Trigonal Hf5Sc2N3 from first principles

This crystal was derived from Ti5In2N3 (R-3m; itself a constructed crystal) by replacing Ti by Hf, then replacing In by Tl, then replacing Tl by Sc.

Method
Structure relaxed by r2SCAN in the program VASP. Relaxed separately: PBEsol (VASP) and the machine-learned potential PET-MAD-S 1.6.

Computing times, on virtual CPUs of a shared Intel Xeon server
Method | k-points | One run
r2SCAN (VASP) | 11×11×11 | 4.7 min on 16 CPUs
PBEsol (VASP) | 11×11×11 | 4.2 min on 8 CPUs
PET-MAD-S 1.6 | n/a | under 1 s on 1 CPU
One run is the wall time to compute the 10-atom cell from scratch, at fixed geometry with those k-points, plus any analysis of its bands, orbitals and charges, which differs between methods.

The density of states is a broadened average over interpolated bands, and can be 20% or more from the value at the Fermi level itself.

Structure
The crystal is trigonal (R-3m). Its primitive cell in POSCAR format:
Hf5Sc2N3
1.0
3.2091 0 0
-1.6046 -2.7792 0
0 1.8528 -18.2729
N Hf Sc
3 5 2
Direct
0.5 0 0.5
0.6437 0.2875 0.9312
0.3563 0.7125 0.0688
0 0 0
0.8102 0.6204 0.4305
0.1898 0.3796 0.5695
0.7146 0.4291 0.1437
0.2854 0.5709 0.8563
0.9052 0.8105 0.7157
0.0948 0.1895 0.2843

Properties
Method | Formation energy (eV/atom) | Volume per atom (Å³) | Bulk modulus (GPa) | Density of states at E_F (states/eV per atom)
r2SCAN | −1.215 | 16.30 | n/a | 0.62
PBEsol | −1.188 | 15.93 | n/a | 0.79
PET-MAD-S 1.6 | −1.136 | 16.49 | 122 | n/a

It has no band gap in r2SCAN, and the states at the Fermi level are mainly Hf d and Sc d.

Stability
At 0 K, PET-MAD-S 1.6 finds no imaginary vibration in a supercell of 40 atoms.